Relaxed structures: Pca21 ZrO2(100) on Pbca HfO2(010)

1 cell of ZrO2(100) on 1 of HfO2(010), with [001] along [100]; the film is strained by +3.0% and −0.9% in the plane and −0.7% along its normal. The learned potential PET-MAD placed the film on the substrate, for up to three pairs of terminations. DFT then relaxed up to 6 Å on each side of the interface, with the rest of the substrate held and the rest of the film rigid, and the same atoms of each slab alone.

The interface (16 Hf, 60 O and 14 Zr atoms), relaxed in r2SCAN+rVV10:
90
Lattice="5.037 0 0 0 5.2138 0 0 0 51.2" pbc="T T F"
O 2.057 3.417 6.777
O 4.573 4.408 6.78
Hf 3.691 2.945 7.785
Hf 1.172 4.876 7.784
O 2.486 1.197 8.593
O 5.004 1.41 8.593
O 0.038 3.901 9.206
O 2.557 3.921 9.205
Hf 3.79 0.232 10.041
Hf 1.271 2.375 10.041
O 0.634 0.657 10.983
O 3.152 1.951 10.985
O 0.655 3.249 11.799
O 3.173 4.573 11.799
Hf 3.807 2.79 12.74
Hf 1.288 5.031 12.74
O 5.025 1.242 13.654
O 2.506 1.365 13.654
O 2.531 3.849 14.123
O 0.012 3.972 14.123
Hf 3.749 0.183 15.037
Hf 1.23 2.424 15.037
O 1.856 0.645 15.971
O 4.375 1.962 15.971
O 1.856 3.252 16.79
O 4.375 4.569 16.79
Hf 3.749 2.79 17.724
Hf 1.23 5.031 17.724
O 2.531 1.242 18.638
O 0.012 1.365 18.638
O 5.025 3.849 19.107
O 2.506 3.972 19.107
Hf 3.807 0.183 20.021
Hf 1.288 2.424 20.021
O 0.658 0.65 20.965
O 3.178 1.962 20.956
O 0.662 3.256 21.776
O 3.178 4.568 21.768
Hf 3.812 2.789 22.707
Hf 1.287 5.034 22.721
O 2.517 1.364 23.633
O 5.024 1.242 23.65
O 2.54 3.852 24.082
O 0.013 3.962 24.109
Hf 3.747 0.162 25.04
Hf 1.253 2.42 25.016
O 1.896 0.685 25.98
O 4.477 1.916 26.031
O 1.895 3.356 26.706
O 4.367 4.598 26.797
Zr 3.657 2.729 27.681
Zr 1.172 5.04 27.781
O 2.369 1.392 28.532
O 0.006 3.559 28.987
O 2.497 3.943 29.139
O 4.977 0.971 29.267
Zr 1.394 2.361 30.132
Zr 3.923 4.82 30.453
O 2.195 0.68 31.053
O 0.134 3.418 31.516
O 2.66 3.419 31.689
O 4.658 0.652 32.203
Zr 1.433 4.841 32.746
Zr 3.95 2.396 33.052
O 2.138 1.372 33.596
O 0.148 3.801 34.11
O 2.667 3.802 34.307
O 4.657 1.372 34.821
Zr 1.432 2.394 35.363
Zr 3.951 4.843 35.673
O 2.142 0.653 36.216
O 0.162 3.441 36.729
O 2.68 3.44 36.925
O 4.658 0.652 37.439
Zr 1.433 4.841 37.983
Zr 3.95 2.396 38.289
O 2.138 1.372 38.833
O 0.143 3.795 39.285
O 2.666 3.786 39.626
O 4.711 1.341 40.026
Zr 1.402 2.38 40.63
Zr 3.945 4.871 40.896
O 2.286 0.773 41.522
O 0.137 3.511 41.833
O 2.667 3.53 42.395
O 4.88 0.803 42.637
Zr 1.376 4.902 43.339
Zr 3.954 2.366 43.469
O 2.541 1.05 44.241
O 0.162 3.599 44.415

The strained slab of Pca21 ZrO2(100) alone (28 O and 14 Zr atoms), relaxed in r2SCAN+rVV10:
42
Lattice="5.037 0 0 0 5.2138 0 0 0 32" pbc="T T F"
O 2.684 3.639 7.104
O 0.017 0.97 7.29
Zr 1.437 4.87 8.043
Zr 3.889 2.337 8.176
O 2.361 1.215 8.881
O 0.153 3.702 9.115
O 2.658 3.719 9.683
O 4.797 1.253 10.001
Zr 1.421 2.364 10.622
Zr 3.915 4.858 10.885
O 2.187 0.677 11.489
O 0.145 3.456 11.886
O 2.657 3.441 12.23
O 4.651 0.649 12.685
Zr 1.425 4.839 13.229
Zr 3.943 2.394 13.535
O 2.13 1.37 14.079
O 0.141 3.798 14.593
O 2.659 3.799 14.79
O 4.649 1.37 15.304
Zr 1.424 2.392 15.846
Zr 3.944 4.84 16.155
O 2.134 0.651 16.699
O 0.155 3.439 17.212
O 2.673 3.437 17.408
O 4.651 0.649 17.922
Zr 1.425 4.839 18.465
Zr 3.943 2.394 18.771
O 2.13 1.37 19.315
O 0.136 3.792 19.767
O 2.659 3.784 20.109
O 4.703 1.338 20.508
Zr 1.395 2.378 21.113
Zr 3.938 4.869 21.378
O 2.278 0.77 22.005
O 0.129 3.508 22.316
O 2.659 3.528 22.878
O 4.872 0.801 23.12
Zr 1.369 4.899 23.821
Zr 3.947 2.364 23.952
O 2.534 1.047 24.724
O 0.155 3.596 24.898
